Relaxed crystal structures

TaMo2B2 (Cmmm), relaxed in r2SCAN:
{"group": "Cmmm", "cell": {"a": 8.596, "b": 8.493, "c": 3.216}, "sites": [["Ta", "4h", 0.1779, 0, 0.5], ["Mo", "4j", 0, 0.3278, 0.5], ["Mo", "4e", 0.25, 0.25, 0], ["B", "4g", 0.3911, 0, 0], ["B", "4i", 0, 0.1139, 0]]}

NbMoBN (Cmcm), relaxed in r2SCAN:
{"group": "Cmcm", "cell": {"a": 3.113, "b": 17.468, "c": 3.091}, "sites": [["Mo", "4c", 0, 0.0711, 0.25], ["Nb", "4c", 0, 0.3209, 0.25], ["B", "4c", 0, 0.4716, 0.25], ["N", "4c", 0, 0.1927, 0.25]]}
